Relaxed structures from a DFT study of interstitial H in amorphous In-Ga oxide (In:Ga = 3:1)

They can include metastable forms and reference structures, such as a clean host or a free molecule. Learned potentials proposed many of the starting structures, and made any amorphous part.

A periodic cell (Ga18HIn54O108, charge +1), relaxed in r2SCAN:
181
Lattice="13.2113 0 0 0 13.2113 0 0 0 13.2113" pbc="T T T"
In 5.336 2.635 0.043
In 6.274 7.586 0.201
O 12.384 11.508 0.216
O 1.812 12.127 0.188
O 11.616 1.095 0.434
O 0.988 1.489 0.617
H 3.212 4.475 0.607
O 4.999 4.592 0.623
O 12.147 8.74 0.562
In 8.526 9.956 0.635
O 9.581 3.602 0.683
In 5.481 11.204 0.734
In 7.83 0.489 0.76
O 2.37 3.975 0.752
O 12.267 5.46 1.119
O 7.548 5.836 1.07
O 1.643 7 1.088
In 0.74 10.584 1.24
In 2.741 0.433 1.289
In 3.306 8.345 1.313
In 10.854 12.359 1.366
O 7.356 11.72 1.548
O 7.594 8.391 1.804
Ga 12.841 1.666 1.884
O 6.585 1.925 1.878
O 10.191 7.045 1.944
O 5.062 7.211 1.952
O 4.775 9.82 2.046
O 4.482 12.59 2.075
Ga 0.406 6.186 2.154
O 9.27 0.212 2.252
In 10.794 4.572 2.299
Ga 5.108 5.403 2.292
O 9.824 10.537 2.253
Ga 8.465 6.649 2.493
Ga 2.413 3.628 2.589
In 11.231 8.924 2.561
O 2.217 9.851 2.568
O 3.557 1.965 2.744
O 12.21 0.098 2.825
O 11.62 2.72 2.832
O 12.792 10.326 3.037
O 1.005 2.453 3.165
In 7.483 3.342 3.16
O 3.575 4.932 3.173
O 12.867 7.563 3.188
O 1.832 12.682 3.203
O 8.979 4.816 3.284
In 6.157 8.834 3.315
Ga 8.483 11.823 3.294
In 5.415 0.755 3.412
O 1.035 5.036 3.497
In 3.503 11.256 3.528
O 6.316 4.982 3.632
In 10.672 1.042 4.113
In 1.101 8.895 4.129
O 8.191 7.276 4.216
In 0.005 12.004 4.192
O 8.893 2.28 4.337
O 2.945 7.875 4.254
O 7.068 12.79 4.286
In 2.327 1.199 4.354
O 11.431 5.022 4.416
O 7.851 10.095 4.418
O 9.841 12.276 4.486
In 13.026 3.546 4.63
O 10.733 8.65 4.624
O 4.943 10.385 4.746
O 6.049 2.276 4.788
In 2.588 5.871 4.838
O 5.694 7.661 4.932
O 3.975 0.024 4.956
In 11.908 6.955 5.044
Ga 8.965 8.705 5.086
O 1.311 10.716 5.29
In 9.8 3.947 5.455
In 6.895 6.101 5.455
O 11.447 2.499 5.625
O 3.07 3.819 5.573
O 12.124 12.987 5.646
O 0.644 7.413 5.674
In 7.708 1.168 5.771
Ga 4.822 3.239 5.816
O 1.165 1.896 5.876
In 4.202 8.653 5.858
In 6.673 11.12 5.903
O 8.73 5.505 6.483
In 10.293 12.005 6.464
O 0.54 4.429 6.553
O 5.843 4.565 6.551
O 9.428 0.601 6.82
O 3.304 6.666 6.755
O 8.944 8.382 6.928
O 6.348 13.048 6.939
O 8.486 2.883 7.017
O 11.349 6.335 6.978
In 4.279 0.098 7.081
In 12.733 1.187 7.083
Ga 1.976 3.241 7.126
O 4.214 2.135 7.239
O 5.7 9.743 7.303
O 3.003 9.321 7.414
In 1.382 10.915 7.358
O 8.336 11.208 7.424
In 1.591 7.784 7.481
Ga 12.678 5.313 7.741
O 6.421 6.791 7.688
Ga 9.703 6.833 7.7
O 11.278 10.878 7.809
O 3.21 11.809 7.853
In 4.635 5.667 8.042
In 7.639 4.462 8.138
O 0.456 12.671 8.201
Ga 9.606 1.824 8.28
O 0.341 9.307 8.258
Ga 6.52 8.447 8.384
O 1.041 2.125 8.457
O 2.979 4.223 8.5
O 11.424 1.778 8.58
In 9.596 9.815 8.563
O 0.581 6.453 8.738
Ga 4.167 10.324 8.699
In 7.247 12.574 8.821
O 11.875 4.475 9.107
O 8.9 5.926 9.174
O 10.496 7.93 9.211
In 4.39 2.689 9.341
O 5.889 4.296 9.278
Ga 1.559 0.435 9.535
O 8.811 0.621 9.507
O 5.369 11.63 9.467
O 8.827 3.225 9.585
O 7.85 8.994 9.596
In 12.417 11.41 9.618
O 3.369 0.829 9.721
O 6.042 1.287 9.737
In 12.559 8.052 9.726
O 5.244 8.803 9.74
In 12.785 2.779 10.026
In 2.057 5.48 10.091
O 4.1 6.299 10.063
O 3.045 9.768 10.155
In 10.237 4.595 10.326
O 10.369 10.679 10.327
O 1.161 12.108 10.63
In 8.739 7.442 10.786
Ga 3.717 8.078 10.825
O 7.636 11.897 10.809
In 7.674 1.969 10.883
O 1.929 7.378 10.941
In 6.365 10.268 10.854
O 11.71 12.953 10.907
O 0.857 1.428 11.045
O 12.873 9.709 10.979
In 4.863 0.077 11.074
O 1.046 4.056 11.065
In 9.652 12.559 11.067
In 5.542 5.127 11.249
O 11.233 3.136 11.449
O 4.171 3.492 11.357
O 12.302 6.932 11.537
O 6.895 6.675 11.618
In 2.456 10.929 11.725
O 9.565 5.727 11.987
O 7.1 3.7 12.105
O 4.554 11.5 12.121
In 2.141 2.72 12.217
In 11.217 10.027 12.214
O 9.078 1.164 12.346
In 0.035 13.198 12.357
O 6.369 0.915 12.478
O 9.598 8.53 12.453
In 0.704 7.812 12.555
O 4.327 8.005 12.593
O 3.687 1.318 12.819
O 6.693 9.687 12.812
Ga 10.483 2.302 12.863
O 9.712 11.494 12.944
Ga 8.327 4.743 13.049
O 1.905 9.435 13.103
In 10.999 6.898 13.183

A periodic cell (Ga18HIn54O108, charge +1), relaxed in HSE06:
181
Lattice="13.2113 0 0 0 13.2113 0 0 0 13.2113" pbc="T T T"
In 5.338 2.65 0.021
In 6.271 7.586 0.195
O 12.388 11.513 0.224
O 1.817 12.119 0.219
O 11.616 1.092 0.432
O 0.987 1.476 0.638
O 9.601 3.611 0.648
H 3.242 4.436 0.628
O 12.138 8.756 0.556
In 8.525 9.956 0.631
O 4.994 4.558 0.671
In 5.489 11.203 0.732
In 7.819 0.505 0.768
O 2.381 3.97 0.765
O 7.563 5.865 1.034
O 12.248 5.488 1.14
O 1.634 7.013 1.097
In 0.739 10.582 1.246
In 2.746 0.434 1.291
In 3.304 8.35 1.294
In 10.851 12.357 1.356
O 7.353 11.736 1.523
O 7.569 8.407 1.792
Ga 12.838 1.651 1.89
O 6.593 1.926 1.896
O 10.175 7.095 1.917
O 5.045 7.205 1.941
O 4.776 9.82 2.036
O 4.481 12.59 2.081
O 9.271 0.204 2.237
Ga 0.399 6.2 2.168
In 10.794 4.55 2.283
Ga 5.092 5.401 2.31
O 9.814 10.548 2.252
Ga 8.47 6.65 2.474
Ga 2.413 3.616 2.599
In 11.233 8.934 2.555
O 2.215 9.835 2.575
O 12.199 0.093 2.834
O 3.534 1.95 2.762
O 11.618 2.715 2.817
O 12.793 10.332 3.031
O 0.996 2.464 3.19
In 7.477 3.346 3.169
O 8.978 4.815 3.229
O 3.572 4.913 3.207
O 12.866 7.577 3.196
O 1.832 12.665 3.234
In 6.147 8.825 3.304
Ga 8.491 11.836 3.288
In 5.41 0.758 3.416
O 1.031 5.05 3.511
In 3.513 11.243 3.497
O 6.326 4.988 3.624
In 10.673 1.051 4.101
In 1.094 8.895 4.144
O 8.17 7.275 4.195
In 13.208 11.994 4.201
O 8.891 2.293 4.338
O 2.921 7.872 4.303
O 7.068 12.795 4.276
In 2.313 1.186 4.358
O 11.418 5.017 4.409
O 7.847 10.094 4.423
O 9.829 12.309 4.499
In 13.018 3.557 4.635
O 10.719 8.626 4.602
O 4.928 10.392 4.745
O 6.049 2.267 4.799
In 2.594 5.862 4.849
O 3.977 0.044 4.949
O 5.686 7.673 4.926
In 11.896 6.95 5.037
Ga 8.956 8.692 5.071
O 1.255 10.696 5.319
In 6.882 6.108 5.444
In 9.806 3.939 5.459
O 11.447 2.492 5.599
O 3.077 3.812 5.608
O 0.608 7.424 5.684
O 12.132 12.979 5.66
In 7.713 1.159 5.757
Ga 4.825 3.222 5.842
O 1.182 1.875 5.898
In 4.201 8.663 5.86
In 6.68 11.105 5.901
O 5.84 4.572 6.537
O 8.717 5.497 6.459
In 10.292 12.018 6.467
O 0.52 4.408 6.568
O 9.392 0.585 6.842
O 3.287 6.654 6.762
O 8.961 8.376 6.912
O 6.357 13.025 6.932
In 4.295 0.081 7.044
O 8.511 2.885 7.012
O 11.338 6.304 6.964
In 12.752 1.17 7.091
Ga 1.966 3.239 7.137
O 4.252 2.106 7.262
O 5.702 9.745 7.297
O 3.012 9.315 7.423
In 1.391 10.912 7.373
O 8.336 11.197 7.428
In 1.584 7.79 7.462
O 6.398 6.8 7.672
Ga 9.706 6.832 7.69
Ga 12.679 5.322 7.752
O 11.261 10.897 7.815
O 3.223 11.814 7.847
In 4.631 5.659 8.025
In 7.649 4.455 8.115
O 0.466 12.657 8.233
Ga 9.607 1.816 8.283
O 0.356 9.303 8.256
Ga 6.508 8.446 8.379
O 1.039 2.113 8.472
O 2.987 4.209 8.507
O 11.43 1.792 8.555
In 9.599 9.81 8.557
O 0.589 6.465 8.736
Ga 4.168 10.33 8.71
In 7.261 12.568 8.811
O 11.892 4.49 9.132
O 5.899 4.292 9.241
O 8.906 5.919 9.156
O 10.504 7.93 9.194
In 4.396 2.678 9.349
O 8.809 0.62 9.517
O 5.382 11.623 9.477
Ga 1.561 0.44 9.57
O 8.821 3.221 9.579
O 7.853 8.973 9.582
In 12.396 11.426 9.618
O 6.049 1.286 9.749
In 12.557 8.069 9.719
O 5.25 8.815 9.741
O 3.364 0.846 9.784
In 12.794 2.788 10.025
O 4.109 6.301 10.046
In 2.071 5.486 10.084
O 3.064 9.779 10.181
In 10.231 4.579 10.313
O 10.348 10.681 10.321
O 1.167 12.125 10.671
In 8.741 7.435 10.776
Ga 3.726 8.079 10.829
In 6.393 10.259 10.84
O 7.637 11.894 10.793
In 7.679 1.967 10.883
O 12.844 9.737 10.943
O 11.698 12.936 10.922
O 1.952 7.361 10.964
In 4.885 0.071 11.068
O 0.834 1.439 11.067
O 1.087 4.048 11.052
In 9.643 12.547 11.071
In 5.576 5.125 11.189
O 11.225 3.12 11.426
O 4.217 3.503 11.353
O 12.313 6.976 11.546
O 6.891 6.68 11.608
In 2.465 10.942 11.743
O 9.58 5.734 11.961
O 7.116 3.713 12.088
O 4.545 11.537 12.146
In 2.138 2.719 12.231
In 11.217 10.03 12.203
O 9.069 1.157 12.352
O 9.597 8.534 12.432
In 0.031 13.189 12.361
O 6.367 0.936 12.483
In 0.718 7.803 12.56
O 4.334 8.022 12.597
O 3.678 1.355 12.848
Ga 10.486 2.29 12.847
O 6.697 9.695 12.798
O 9.723 11.474 12.941
Ga 8.342 4.753 13.033
O 1.89 9.441 13.1
In 10.997 6.922 13.177

A periodic cell (Ga18In54O108), relaxed in r2SCAN:
180
Lattice="13.2113 0 0 0 13.2113 0 0 0 13.2113" pbc="T T T"
In 5.116 2.682 0.077
In 6.274 7.621 0.199
O 12.385 11.534 0.222
O 1.787 12.081 0.176
O 11.642 1.134 0.414
O 1.024 1.475 0.598
O 3.081 3.636 0.583
O 9.573 3.616 0.641
O 12.172 8.79 0.583
In 8.523 9.984 0.639
In 7.802 0.459 0.737
In 5.443 11.143 0.773
O 7.671 6.069 0.905
O 1.614 6.959 1.126
O 12.24 5.486 1.162
In 0.72 10.536 1.23
In 2.767 0.354 1.25
In 3.306 8.27 1.346
O 5.876 4.063 1.393
In 10.87 12.403 1.352
O 7.337 11.698 1.558
O 7.585 8.462 1.849
Ga 12.879 1.722 1.856
O 5.048 7.058 1.886
O 6.631 1.597 2.032
O 10.202 7.126 1.966
O 4.812 9.653 1.977
O 4.409 12.453 2.137
O 9.287 0.213 2.237
Ga 0.35 6.23 2.229
Ga 2.655 3.453 2.319
In 10.716 4.594 2.291
O 9.82 10.581 2.257
Ga 5.092 5.342 2.467
Ga 8.463 6.727 2.467
In 11.211 8.985 2.589
O 2.224 9.876 2.579
O 3.635 1.838 2.739
O 12.205 0.185 2.826
O 11.657 2.785 2.8
O 1.094 2.635 3.049
In 7.29 3.366 2.994
O 3.408 4.935 3.071
O 8.826 4.855 3.122
O 12.784 10.391 3.052
O 12.827 7.662 3.184
O 1.772 12.79 3.185
Ga 8.511 11.825 3.298
In 6.18 8.902 3.359
In 5.431 0.612 3.454
In 3.342 11.315 3.71
O 0.798 5.295 3.766
O 6.177 4.926 3.913
In 10.599 1.111 4.02
In 1.083 8.94 4.129
O 8.185 7.285 4.225
O 2.893 7.842 4.246
In 13.204 12.077 4.173
In 2.327 1.288 4.331
O 8.825 2.349 4.265
O 7.099 12.726 4.348
O 11.289 5.045 4.409
O 7.861 10.1 4.449
O 9.879 12.316 4.472
In 13 3.598 4.591
O 10.721 8.676 4.649
O 4.929 10.393 4.722
O 5.994 2.197 4.816
In 2.557 5.83 4.822
O 5.67 7.676 4.916
In 11.904 6.957 5.021
O 3.895 13.207 4.996
Ga 8.962 8.704 5.105
O 1.457 10.828 5.22
In 9.729 3.941 5.425
In 6.89 6.137 5.496
O 11.426 2.497 5.563
O 3.096 3.834 5.571
In 7.699 1.198 5.74
O 12.168 12.944 5.704
O 1.104 1.987 5.796
Ga 4.855 3.255 5.808
O 0.495 7.706 5.754
In 4.17 8.65 5.831
In 6.673 11.136 5.926
O 8.727 5.525 6.488
In 10.298 12.034 6.455
O 0.54 4.481 6.569
O 5.847 4.561 6.605
O 3.234 6.676 6.739
O 9.406 0.618 6.811
O 8.923 8.387 6.948
O 8.489 2.895 6.992
O 11.347 6.349 6.972
O 6.334 13.072 6.95
In 4.273 0.128 7.125
In 12.725 1.222 7.051
Ga 1.973 3.276 7.112
O 4.175 2.163 7.232
O 5.689 9.759 7.297
In 1.396 10.966 7.314
O 2.998 9.342 7.391
O 8.331 11.232 7.437
In 1.558 7.851 7.501
O 6.386 6.824 7.675
Ga 9.707 6.843 7.702
Ga 12.673 5.349 7.754
O 11.263 10.893 7.804
O 3.216 11.813 7.864
In 4.601 5.678 7.991
In 7.65 4.467 8.113
O 0.469 12.701 8.192
Ga 9.596 1.833 8.274
O 0.359 9.426 8.336
O 1.038 2.145 8.412
Ga 6.522 8.473 8.383
O 11.42 1.818 8.549
O 2.97 4.238 8.508
In 9.591 9.836 8.561
Ga 4.168 10.33 8.701
O 0.567 6.508 8.752
In 7.236 12.611 8.831
O 11.89 4.513 9.132
O 5.892 4.287 9.208
O 8.891 5.941 9.168
O 10.503 7.944 9.218
In 4.406 2.691 9.326
Ga 1.573 0.433 9.515
O 8.818 0.639 9.512
O 5.362 11.644 9.474
O 8.824 3.231 9.562
O 7.853 9.023 9.592
In 12.451 11.383 9.595
O 3.383 0.834 9.663
O 6.051 1.282 9.718
O 5.244 8.83 9.732
In 12.554 8.078 9.76
In 12.789 2.79 10.004
O 4.102 6.319 10.011
In 2.061 5.494 10.087
O 3.038 9.751 10.148
In 10.224 4.603 10.322
O 10.378 10.68 10.33
O 1.192 12.11 10.625
In 8.751 7.471 10.789
Ga 3.731 8.075 10.823
O 7.628 11.932 10.826
In 7.648 2.006 10.905
In 6.361 10.293 10.86
O 11.732 12.938 10.886
O 0.859 1.434 11.009
O 1.939 7.369 10.962
O 12.888 9.722 11.015
In 4.863 0.093 11.099
O 1.064 4.058 11.064
In 5.648 5.173 11.082
In 9.662 12.572 11.051
O 11.229 3.13 11.421
O 4.29 3.521 11.353
O 6.858 6.789 11.526
O 12.304 6.948 11.567
In 2.466 10.903 11.729
O 7.133 3.824 12
O 9.591 5.762 11.964
O 4.577 11.473 12.126
In 2.16 2.703 12.194
In 11.222 10.057 12.225
O 9.076 1.163 12.339
In 0.055 13.192 12.333
O 6.346 1.048 12.477
O 9.613 8.563 12.464
In 0.715 7.785 12.583
O 4.322 7.978 12.587
O 3.659 1.148 12.682
Ga 10.476 2.308 12.842
O 6.711 9.687 12.8
O 9.712 11.523 12.943
Ga 8.324 4.774 13.037
O 1.926 9.398 13.12
In 10.986 6.936 13.206

A periodic cell (Ga18In54O108), relaxed in HSE06:
180
Lattice="13.2113 0 0 0 13.2113 0 0 0 13.2113" pbc="T T T"
In 5.073 2.721 0.033
In 6.27 7.629 0.192
O 12.391 11.534 0.234
O 1.797 12.065 0.203
O 11.637 1.128 0.414
O 1.018 1.45 0.608
O 3.036 3.639 0.582
O 9.595 3.628 0.61
O 12.168 8.805 0.578
In 8.523 9.985 0.641
In 7.784 0.482 0.754
In 5.45 11.139 0.784
O 7.664 6.072 0.889
O 1.616 6.968 1.136
O 12.231 5.515 1.175
In 0.723 10.529 1.235
In 2.774 0.342 1.252
In 3.314 8.276 1.32
In 10.868 12.397 1.34
O 5.863 4.027 1.385
O 7.338 11.716 1.539
O 5.017 7.026 1.832
O 7.566 8.468 1.84
Ga 12.874 1.703 1.859
O 10.189 7.17 1.935
O 4.827 9.638 1.969
O 6.678 1.589 2.103
O 9.296 0.208 2.228
Ga 0.351 6.24 2.241
O 4.412 12.448 2.151
Ga 2.651 3.438 2.325
In 10.727 4.583 2.275
O 9.813 10.59 2.264
Ga 5.096 5.328 2.445
Ga 8.466 6.729 2.448
In 11.217 8.991 2.582
O 2.229 9.861 2.585
O 3.612 1.819 2.739
O 12.193 0.179 2.836
O 11.654 2.783 2.778
In 7.307 3.382 2.983
O 1.085 2.629 3.058
O 3.434 4.895 3.095
O 8.845 4.86 3.067
O 12.792 10.388 3.051
O 12.83 7.665 3.193
O 1.763 12.776 3.203
Ga 8.524 11.843 3.3
In 6.191 8.919 3.365
In 5.43 0.615 3.465
In 3.337 11.308 3.706
O 0.817 5.289 3.766
O 6.215 4.944 3.872
In 10.579 1.134 3.973
In 1.086 8.934 4.138
O 8.175 7.285 4.207
In 13.195 12.065 4.179
In 2.308 1.272 4.325
O 8.824 2.373 4.273
O 2.877 7.833 4.292
O 11.293 5.037 4.407
O 7.104 12.721 4.355
O 7.861 10.096 4.458
O 9.877 12.357 4.488
In 13.002 3.6 4.593
O 10.712 8.654 4.626
O 4.922 10.396 4.722
In 2.58 5.813 4.819
O 5.981 2.177 4.853
O 5.666 7.684 4.901
O 3.886 0.002 4.985
In 11.896 6.956 5.021
Ga 8.96 8.691 5.095
O 1.449 10.816 5.231
In 9.749 3.933 5.44
O 11.431 2.475 5.526
In 6.882 6.139 5.478
O 3.099 3.828 5.607
In 7.703 1.198 5.734
O 12.208 12.895 5.749
O 1.112 1.979 5.8
O 0.463 7.723 5.758
In 4.176 8.655 5.83
Ga 4.848 3.229 5.851
In 6.689 11.129 5.935
O 8.715 5.518 6.469
In 10.304 12.058 6.463
O 0.516 4.461 6.585
O 5.838 4.571 6.583
O 3.225 6.66 6.742
O 9.367 0.604 6.84
O 8.943 8.384 6.935
O 8.512 2.9 6.989
O 11.336 6.324 6.963
O 6.337 13.056 6.955
In 4.285 0.109 7.084
In 12.743 1.206 7.052
Ga 1.957 3.28 7.125
O 4.194 2.131 7.265
O 5.695 9.762 7.29
In 1.405 10.963 7.321
O 3.012 9.333 7.396
O 8.327 11.23 7.448
In 1.558 7.85 7.476
O 6.368 6.834 7.659
Ga 9.709 6.845 7.698
Ga 12.671 5.359 7.769
O 11.239 10.911 7.817
O 3.224 11.82 7.859
In 4.6 5.675 7.979
In 7.658 4.464 8.093
O 0.482 12.683 8.231
Ga 9.592 1.826 8.284
O 0.374 9.415 8.313
O 1.032 2.135 8.415
Ga 6.51 8.474 8.381
O 11.424 1.823 8.523
O 2.977 4.228 8.516
In 9.584 9.837 8.559
O 0.575 6.521 8.75
Ga 4.168 10.337 8.709
In 7.233 12.61 8.837
O 11.892 4.523 9.149
O 5.899 4.283 9.177
O 8.895 5.936 9.155
O 10.509 7.947 9.205
In 4.407 2.685 9.342
Ga 1.572 0.432 9.549
O 8.806 0.639 9.529
O 5.365 11.639 9.488
O 8.819 3.226 9.553
O 7.852 9.006 9.581
In 12.423 11.404 9.592
O 3.368 0.859 9.733
In 12.554 8.097 9.745
O 5.247 8.843 9.733
O 6.046 1.283 9.754
In 12.784 2.796 9.993
O 4.117 6.321 9.997
In 2.08 5.49 10.085
O 3.05 9.761 10.167
In 10.212 4.59 10.313
O 10.345 10.683 10.328
O 1.2 12.125 10.672
In 8.754 7.474 10.781
Ga 3.738 8.077 10.82
O 7.62 11.931 10.822
In 7.648 2.01 10.915
In 6.368 10.293 10.858
O 11.712 12.915 10.904
O 0.817 1.438 11.021
O 1.089 4.045 11.043
In 5.685 5.18 11.04
O 1.965 7.343 10.983
O 12.851 9.755 10.965
In 4.862 0.107 11.123
In 9.643 12.559 11.06
O 4.324 3.556 11.35
O 11.214 3.112 11.398
O 6.865 6.796 11.525
O 12.32 6.996 11.572
In 2.48 10.909 11.745
O 9.613 5.777 11.944
O 7.173 3.852 11.962
In 2.112 2.687 12.216
In 11.222 10.061 12.212
O 4.575 11.505 12.155
In 0.049 13.171 12.333
O 9.06 1.155 12.353
O 9.616 8.57 12.448
O 6.332 1.09 12.508
In 0.737 7.765 12.589
O 4.333 8.022 12.579
O 3.642 1.172 12.695
Ga 10.475 2.297 12.828
O 6.72 9.697 12.793
O 9.725 11.502 12.945
Ga 8.345 4.793 13.021
O 1.908 9.399 13.114
In 10.991 6.964 13.197

A periodic cell (Ga18HIn54O108, charge +1), relaxed in r2SCAN:
181
Lattice="13.2113 0 0 0 13.2113 0 0 0 13.2113" pbc="T T T"
In 5.33 2.636 0.056
In 6.285 7.583 0.204
O 12.386 11.509 0.222
O 1.818 12.1 0.2
O 11.619 1.097 0.44
O 0.992 1.465 0.63
O 5.107 4.599 0.591
H 2.339 4.939 0.619
O 12.169 8.743 0.572
In 8.528 9.961 0.64
O 9.58 3.597 0.687
In 5.483 11.201 0.736
In 7.829 0.488 0.761
O 2.12 4.005 0.779
O 12.25 5.467 1.132
O 7.585 5.868 1.057
O 1.674 6.894 1.057
In 0.73 10.564 1.244
In 2.74 0.415 1.294
In 3.307 8.329 1.312
In 10.857 12.367 1.37
O 7.356 11.721 1.55
O 7.593 8.405 1.814
Ga 12.847 1.667 1.891
O 6.587 1.916 1.888
O 10.197 7.076 1.955
O 5.064 7.207 1.95
O 4.767 9.82 2.048
O 4.486 12.589 2.082
Ga 0.39 6.181 2.172
O 9.27 0.212 2.256
In 10.785 4.56 2.303
Ga 5.102 5.389 2.259
O 9.827 10.546 2.259
Ga 8.475 6.665 2.496
Ga 2.409 3.624 2.587
In 11.233 8.935 2.571
O 2.211 9.827 2.569
O 3.547 1.982 2.721
O 12.213 0.099 2.832
O 11.621 2.718 2.837
O 3.555 4.95 3.13
O 12.794 10.33 3.052
O 1.001 2.452 3.185
In 7.479 3.345 3.162
O 12.878 7.574 3.187
O 1.843 12.678 3.21
O 8.971 4.825 3.282
In 6.152 8.835 3.318
Ga 8.491 11.825 3.299
In 5.425 0.75 3.415
O 1.025 5.048 3.528
In 3.503 11.242 3.522
O 6.295 4.976 3.625
In 10.677 1.046 4.12
In 1.102 8.899 4.149
O 8.192 7.278 4.222
In 0.013 12.011 4.199
O 8.897 2.287 4.339
O 2.944 7.873 4.267
O 7.075 12.789 4.292
In 2.335 1.205 4.353
O 11.425 5.025 4.417
O 7.855 10.097 4.425
O 9.847 12.281 4.493
In 13.026 3.552 4.641
O 10.735 8.652 4.633
O 4.944 10.384 4.749
O 6.053 2.274 4.79
In 2.604 5.866 4.836
O 5.694 7.659 4.934
O 3.984 0.04 4.955
In 11.906 6.956 5.046
Ga 8.965 8.706 5.093
O 1.325 10.725 5.295
In 6.893 6.095 5.448
In 9.8 3.949 5.465
O 11.452 2.503 5.633
O 3.081 3.818 5.561
O 0.628 7.436 5.689
O 12.132 12.991 5.655
In 7.715 1.17 5.773
Ga 4.83 3.238 5.82
O 1.185 1.888 5.893
In 4.209 8.652 5.867
In 6.678 11.122 5.906
O 8.727 5.506 6.485
In 10.301 12.008 6.47
O 0.547 4.426 6.561
O 5.847 4.564 6.557
O 9.435 0.604 6.823
O 3.307 6.662 6.762
O 8.946 8.383 6.935
O 6.353 13.049 6.942
O 8.487 2.884 7.019
O 11.347 6.323 6.979
In 4.283 0.101 7.08
In 12.745 1.187 7.094
Ga 1.986 3.237 7.128
O 4.214 2.138 7.243
O 5.708 9.744 7.303
O 3.01 9.32 7.422
In 1.392 10.919 7.365
O 8.344 11.21 7.429
In 1.595 7.787 7.486
Ga 12.682 5.311 7.746
O 6.426 6.792 7.688
Ga 9.704 6.831 7.702
O 11.285 10.88 7.814
O 3.223 11.808 7.856
In 7.64 4.462 8.146
In 4.645 5.669 8.053
O 0.466 12.672 8.213
Ga 9.614 1.826 8.284
O 0.35 9.314 8.27
Ga 6.529 8.447 8.384
O 1.049 2.127 8.47
O 2.986 4.223 8.496
O 11.432 1.779 8.586
In 9.604 9.815 8.566
O 0.582 6.456 8.74
Ga 4.174 10.321 8.707
In 7.255 12.575 8.823
O 11.884 4.476 9.116
O 8.904 5.925 9.178
O 10.502 7.93 9.212
In 4.399 2.69 9.347
O 5.893 4.299 9.292
Ga 1.567 0.439 9.549
O 8.821 0.619 9.51
O 5.377 11.626 9.474
O 8.84 3.223 9.581
O 7.857 8.994 9.6
In 12.427 11.41 9.624
O 3.379 0.828 9.73
O 6.053 1.284 9.733
In 12.561 8.054 9.73
O 5.248 8.804 9.738
In 12.792 2.78 10.036
In 2.065 5.478 10.08
O 4.107 6.296 10.072
O 3.05 9.762 10.163
In 10.242 4.595 10.33
O 10.377 10.678 10.332
O 1.171 12.111 10.644
In 8.742 7.438 10.791
Ga 3.724 8.071 10.828
O 7.641 11.9 10.814
In 7.682 1.97 10.882
O 1.933 7.37 10.946
In 6.379 10.262 10.854
O 11.719 12.952 10.914
O 12.883 9.708 10.988
In 4.876 0.068 11.068
O 0.866 1.435 11.059
O 1.051 4.07 11.074
In 9.66 12.559 11.07
In 5.54 5.12 11.286
O 4.161 3.488 11.356
O 11.235 3.134 11.454
O 12.294 6.932 11.542
O 6.896 6.68 11.614
In 2.456 10.914 11.736
O 9.574 5.729 11.989
O 7.125 3.696 12.088
O 4.55 11.504 12.129
In 2.152 2.736 12.225
In 11.224 10.029 12.22
O 9.079 1.16 12.35
In 0.043 13.197 12.365
O 6.361 0.918 12.481
O 9.605 8.535 12.459
In 0.702 7.795 12.555
O 4.332 7.998 12.596
O 3.675 1.338 12.845
O 6.696 9.687 12.814
Ga 10.484 2.3 12.867
O 9.717 11.494 12.948
Ga 8.33 4.742 13.047
O 1.905 9.406 13.117
In 10.994 6.904 13.193
